Relaxed crystal structures

Zr4CN3 (P4/mmm), no spin, relaxed in r2SCAN:
{"group": "P4/mmm", "cell": {"a": 3.263, "c": 9.253}, "sites": [["C", "1a", 0, 0, 0], ["Zr", "1c", 0.5, 0.5, 0], ["Zr", "2g", 0, 0, 0.2469], ["N", "2h", 0.5, 0.5, 0.2532], ["N", "1b", 0, 0, 0.5], ["Zr", "1d", 0.5, 0.5, 0.5]]}

Zr4CN3 (I4/mmm), relaxed in r2SCAN:
{"group": "I4/mmm", "cell": {"a": 4.615, "c": 9.251}, "sites": [["Zr", "4c", 0, 0.5, 0], ["Zr", "4e", 0, 0, 0.2449], ["C", "2a", 0, 0, 0], ["N", "2b", 0, 0, 0.5], ["N", "4d", 0, 0.5, 0.25]]}

Zr4CN3 (P4/mmm), relaxed in r2SCAN:
{"group": "P4/mmm", "cell": {"a": 3.263, "c": 9.252}, "sites": [["C", "1a", 0, 0, 0], ["Zr", "1c", 0.5, 0.5, 0], ["Zr", "2g", 0, 0, 0.2469], ["N", "2h", 0.5, 0.5, 0.2532], ["N", "1b", 0, 0, 0.5], ["Zr", "1d", 0.5, 0.5, 0.5]]}
